Relaxed structures: La2CuIn7

In La2CuIn7, one Cu atom in 4 was replaced by Pd or Ag. All runs used one cell of 40 atoms, in which the atoms and the lattice relaxed.

La2CuIn7 (P4mm), relaxed in r2SCAN:
{"group": "P4mm", "cell": {"a": 4.685, "c": 11.761}, "sites": [["Cu", "1a", 0, 0, 0.6408], ["In", "1a", 0, 0, 0.4279], ["In", "1b", 0.5, 0.5, 0.1273], ["In", "1b", 0.5, 0.5, 0.8953], ["In", "2c", 0, 0.5, 0.2733], ["In", "2c", 0, 0.5, 0.7434], ["La", "1a", 0, 0, 0.003], ["La", "1b", 0.5, 0.5, 0.5175]]}

La2CuIn7 (P4mm), relaxed in PBEsol:
{"group": "P4mm", "cell": {"a": 4.619, "c": 11.719}, "sites": [["Cu", "1b", 0.5, 0.5, 0.6401], ["In", "1a", 0, 0, 0.126], ["In", "1a", 0, 0, 0.8951], ["In", "1b", 0.5, 0.5, 0.4288], ["In", "2c", 0, 0.5, 0.2739], ["In", "2c", 0, 0.5, 0.7425], ["La", "1a", 0, 0, 0.5171], ["La", "1b", 0.5, 0.5, 0.0053]]}

La2CuIn7 (P4mm), relaxed in HSE06:
{"group": "P4mm", "cell": {"a": 4.672, "c": 11.844}, "sites": [["Cu", "1b", 0.5, 0.5, 0.6385], ["In", "1a", 0, 0, 0.1261], ["In", "1a", 0, 0, 0.896], ["In", "1b", 0.5, 0.5, 0.4264], ["In", "2c", 0, 0.5, 0.2725], ["In", "2c", 0, 0.5, 0.7445], ["La", "1a", 0, 0, 0.5178], ["La", "1b", 0.5, 0.5, 0.0067]]}

La2CuIn7 (P4mm), relaxed in HSE12s:
{"group": "P4mm", "cell": {"a": 4.67, "c": 11.892}, "sites": [["Cu", "1a", 0, 0, 0.6377], ["In", "1a", 0, 0, 0.4261], ["In", "1b", 0.5, 0.5, 0.1257], ["In", "1b", 0.5, 0.5, 0.8961], ["In", "2c", 0, 0.5, 0.2724], ["In", "2c", 0, 0.5, 0.7447], ["La", "1a", 0, 0, 0.0076], ["La", "1b", 0.5, 0.5, 0.5178]]}

Pd substituting for Cu in La2CuIn7 (P4mm), 1 in 4, relaxed in r2SCAN:
{"group": "I4mm", "cell": {"a": 9.383, "c": 23.565}, "sites": [["Cu", "2a", 0, 0, 0.6812], ["Cu", "4b", 0, 0.5, 0.18], ["In", "2a", 0, 0, 0.2852], ["In", "2a", 0, 0, 0.7873], ["In", "4b", 0, 0.5, 0.2862], ["In", "8c", 0.2473, 0.2473, 0.5518], ["In", "8c", 0.2494, 0.2494, 0.936], ["In", "8d", 0, 0.249, 0.3632], ["In", "8d", 0, 0.2491, 0.6291], ["In", "8d", 0, 0.2511, 0.8637], ["In", "8d", 0, 0.2562, 0.1265], ["La", "2a", 0, 0, 0.0095], ["La", "2a", 0, 0, 0.4948], ["La", "4b", 0, 0.5, 0.4978], ["La", "8c", 0.2498, 0.2498, 0.7416], ["Pd", "2a", 0, 0, 0.1757]]}

Pd substituting for Cu in La2CuIn7 (P4mm), 1 in 4, relaxed in PBEsol:
{"group": "I4mm", "cell": {"a": 9.258, "c": 23.45}, "sites": [["Cu", "2a", 0, 0, 0.681], ["Cu", "4b", 0, 0.5, 0.1802], ["In", "2a", 0, 0, 0.2864], ["In", "2a", 0, 0, 0.7863], ["In", "4b", 0, 0.5, 0.2857], ["In", "8c", 0.2469, 0.2469, 0.552], ["In", "8c", 0.2482, 0.2482, 0.9368], ["In", "8d", 0, 0.2495, 0.6296], ["In", "8d", 0, 0.2501, 0.3636], ["In", "8d", 0, 0.2509, 0.8629], ["In", "8d", 0, 0.2557, 0.1265], ["La", "2a", 0, 0, 0.0071], ["La", "2a", 0, 0, 0.494], ["La", "4b", 0, 0.5, 0.4967], ["La", "8c", 0.2497, 0.2497, 0.2415], ["Pd", "2a", 0, 0, 0.1772]]}

Pd substituting for Cu in La2CuIn7 (P4mm), 1 in 4, relaxed in HSE06:
{"group": "I4mm", "cell": {"a": 9.359, "c": 23.706}, "sites": [["Cu", "2a", 0, 0, 0.6821], ["Cu", "4b", 0, 0.5, 0.1812], ["In", "2a", 0, 0, 0.2853], ["In", "2a", 0, 0, 0.7879], ["In", "4b", 0, 0.5, 0.2871], ["In", "8c", 0.2473, 0.2473, 0.5516], ["In", "8c", 0.2492, 0.2492, 0.9367], ["In", "8d", 0, 0.2485, 0.3636], ["In", "8d", 0, 0.2494, 0.6286], ["In", "8d", 0, 0.251, 0.8641], ["In", "8d", 0, 0.2554, 0.1262], ["La", "2a", 0, 0, 0.0073], ["La", "2a", 0, 0, 0.4931], ["La", "4b", 0, 0.5, 0.4959], ["La", "8c", 0.2496, 0.2496, 0.7414], ["Pd", "2a", 0, 0, 0.1765]]}

Ag substituting for Cu in La2CuIn7 (P4mm), 1 in 4, relaxed in r2SCAN:
{"group": "I4mm", "cell": {"a": 9.397, "c": 23.592}, "sites": [["Ag", "2a", 0, 0, 0.1801], ["Cu", "2a", 0, 0, 0.6802], ["Cu", "4b", 0, 0.5, 0.1806], ["In", "2a", 0, 0, 0.2919], ["In", "2a", 0, 0, 0.786], ["In", "4b", 0, 0.5, 0.2865], ["In", "8c", 0.247, 0.247, 0.5519], ["In", "8c", 0.2476, 0.2476, 0.9364], ["In", "8d", 0, 0.2494, 0.8629], ["In", "8d", 0, 0.2494, 0.6291], ["In", "8d", 0, 0.2532, 0.365], ["In", "8d", 0, 0.259, 0.1251], ["La", "2a", 0, 0, 0.0024], ["La", "2a", 0, 0, 0.4956], ["La", "4b", 0, 0.5, 0.4965], ["La", "8c", 0.2499, 0.2499, 0.7412]]}

Ag substituting for Cu in La2CuIn7 (P4mm), 1 in 4, relaxed in PBEsol:
{"group": "I4mm", "cell": {"a": 9.263, "c": 23.514}, "sites": [["Ag", "2a", 0, 0, 0.181], ["Cu", "2a", 0, 0, 0.6804], ["Cu", "4b", 0, 0.5, 0.1808], ["In", "2a", 0, 0, 0.292], ["In", "2a", 0, 0, 0.7854], ["In", "4b", 0, 0.5, 0.2859], ["In", "8c", 0.2462, 0.2462, 0.552], ["In", "8c", 0.2469, 0.2469, 0.937], ["In", "8d", 0, 0.2495, 0.8623], ["In", "8d", 0, 0.2496, 0.6298], ["In", "8d", 0, 0.2538, 0.365], ["In", "8d", 0, 0.2582, 0.1252], ["La", "2a", 0, 0, 0.0009], ["La", "2a", 0, 0, 0.4941], ["La", "4b", 0, 0.5, 0.4957], ["La", "8c", 0.2499, 0.2499, 0.2415]]}

Ag substituting for Cu in La2CuIn7 (P4mm), 1 in 4, relaxed in HSE06:
{"group": "I4mm", "cell": {"a": 9.372, "c": 23.748}, "sites": [["Ag", "2a", 0, 0, 0.1811], ["Cu", "2a", 0, 0, 0.6814], ["Cu", "4b", 0, 0.5, 0.1816], ["In", "2a", 0, 0, 0.2922], ["In", "2a", 0, 0, 0.7869], ["In", "4b", 0, 0.5, 0.2872], ["In", "8c", 0.2472, 0.2472, 0.5516], ["In", "8c", 0.2481, 0.2481, 0.9369], ["In", "8d", 0, 0.2494, 0.6286], ["In", "8d", 0, 0.2495, 0.8635], ["In", "8d", 0, 0.2531, 0.3651], ["In", "8d", 0, 0.2585, 0.1246], ["La", "2a", 0, 0, 0.494], ["La", "2a", 0, 0, 0.9999], ["La", "4b", 0, 0.5, 0.4951], ["La", "8c", 0.2497, 0.2497, 0.7412]]}

Ag substituting for Cu in La2CuIn7 (P4mm), 1 in 4, relaxed in HSE12s:
{"group": "I4mm", "cell": {"a": 9.37, "c": 23.834}, "sites": [["Ag", "2a", 0, 0, 0.1814], ["Cu", "2a", 0, 0, 0.6816], ["Cu", "4b", 0, 0.5, 0.1819], ["In", "2a", 0, 0, 0.2922], ["In", "2a", 0, 0, 0.787], ["In", "4b", 0, 0.5, 0.2873], ["In", "8c", 0.2473, 0.2473, 0.5515], ["In", "8c", 0.2482, 0.2482, 0.937], ["In", "8d", 0, 0.2495, 0.6284], ["In", "8d", 0, 0.2495, 0.8635], ["In", "8d", 0, 0.2531, 0.3651], ["In", "8d", 0, 0.2584, 0.1246], ["La", "2a", 0, 0, 0.4939], ["La", "2a", 0, 0, 0.9991], ["La", "4b", 0, 0.5, 0.4948], ["La", "8c", 0.2497, 0.2497, 0.7413]]}
